Relaxed structures from a DFT study of gaseous GeCl2(OtBu); name: (tert-butoxo)dichlorogermanium

They can include metastable forms and fragments. An ion may have rearranged or come apart. Learned potentials proposed many of the starting structures.

The neutral form of GeCl2(OtBu) (4 C, 2 Cl, 1 Ge, 9 H and 1 O atoms, doublet), relaxed in ωB97X-D3(BJ):
17
pbc="F F F"
Ge -1.716 -1.24 1.422
Cl -2.187 -3.332 1.471
Cl -0.716 -0.74 3.281
C 0.256 0.01 -1.841
C 0.127 0.083 -0.32
C 1.499 0.007 0.351
C -0.621 1.351 0.097
O -0.622 -1.099 0.055
H 0.852 0.855 -2.22
H 0.75 -0.929 -2.134
H -0.739 0.04 -2.312
H 2.004 -0.93 0.072
H 1.402 0.038 1.446
H 2.13 0.853 0.033
H -0.081 2.246 -0.248
H -1.63 1.367 -0.345
H -0.707 1.421 1.194

The cation of GeCl2(OtBu) (4 C, 2 Cl, 1 Ge, 9 H and 1 O atoms, charge +1, singlet), relaxed in ωB97X-D3(BJ):
17
pbc="F F F"
Ge -0.963 1.662 -1.602
Cl -0.722 3.372 -0.493
Cl -1.821 1.861 -3.447
C 1.466 0.318 0.235
C 0.112 -0.366 0.128
C -0.833 -0.012 1.264
C 0.233 -1.867 -0.083
O -0.532 0.103 -1.163
H 1.367 1.408 0.361
H 1.998 -0.061 1.12
H 2.085 0.103 -0.649
H -1.826 -0.455 1.101
H -0.435 -0.412 2.209
H -0.932 1.079 1.392
H -0.756 -2.324 -0.229
H 0.696 -2.317 0.808
H 0.864 -2.092 -0.954

The anion of GeCl2(OtBu) (4 C, 2 Cl, 1 Ge, 9 H and 1 O atoms, charge -1, singlet), relaxed in ωB97X-D3(BJ):
17
pbc="F F F"
Ge -0.168 1.363 -2.474
Cl 1.554 2.778 -1.757
Cl 1.228 -0.418 -3.097
C 1.194 0.207 0.492
C -0.292 -0.038 0.203
C -1.126 0.348 1.433
C -0.527 -1.517 -0.14
O -0.772 0.764 -0.862
H 1.368 1.266 0.734
H 1.522 -0.417 1.342
H 1.806 -0.04 -0.387
H -2.197 0.191 1.225
H -0.844 -0.254 2.315
H -0.974 1.413 1.667
H -1.596 -1.684 -0.355
H -0.229 -2.172 0.697
H 0.052 -1.792 -1.033

The neutral form of GeCl(OtBu) (4 C, 1 Cl, 1 Ge, 9 H and 1 O atoms, singlet), relaxed in ωB97X-D3(BJ):
16
pbc="F F F"
Ge -0.779 0.388 2.835
Cl 1.398 0.091 3.156
C 0.441 -1.351 -0.012
C -0.221 0.025 -0.098
C -1.233 0.064 -1.244
C 0.815 1.139 -0.256
O -0.989 0.258 1.103
H -0.322 -2.129 0.147
H 0.973 -1.576 -0.949
H 1.165 -1.389 0.815
H -0.732 -0.106 -2.209
H -1.999 -0.715 -1.103
H -1.736 1.043 -1.276
H 0.315 2.12 -0.271
H 1.541 1.122 0.568
H 1.362 1.016 -1.204

The cation of GeCl(OtBu) (4 C, 1 Cl, 1 Ge, 9 H and 1 O atoms, charge +1, doublet), relaxed in ωB97X-D3(BJ):
16
pbc="F F F"
Ge -0.739 0.083 -2.556
Cl -1.35 1.464 -3.984
C 0.183 1.133 1.242
C 0.047 0.036 0.187
C -1.033 -0.977 0.539
C 1.382 -0.612 -0.151
O -0.411 0.775 -1.024
H -0.783 1.626 1.421
H 0.921 1.885 0.932
H 0.522 0.675 2.183
H -1.135 -1.737 -0.257
H -0.765 -1.508 1.464
H -2.003 -0.483 0.696
H 2.114 0.139 -0.483
H 1.79 -1.122 0.734
H 1.259 -1.376 -0.941

The anion of GeCl(OtBu) (4 C, 1 Cl, 1 Ge, 9 H and 1 O atoms, charge -1, doublet), relaxed in ωB97X-D3(BJ):
16
pbc="F F F"
Ge 0.234 0.251 2.932
Cl 2.46 -0.501 2.503
C 0.561 -1.219 -0.541
C -0.262 -0.044 0.012
C -1.592 0.062 -0.751
C 0.526 1.265 -0.15
O -0.586 -0.307 1.361
H -0.01 -2.155 -0.425
H 0.797 -1.078 -1.612
H 1.497 -1.314 0.027
H -1.431 0.219 -1.832
H -2.175 -0.862 -0.61
H -2.185 0.903 -0.355
H -0.045 2.107 0.272
H 1.486 1.203 0.385
H 0.726 1.469 -1.217
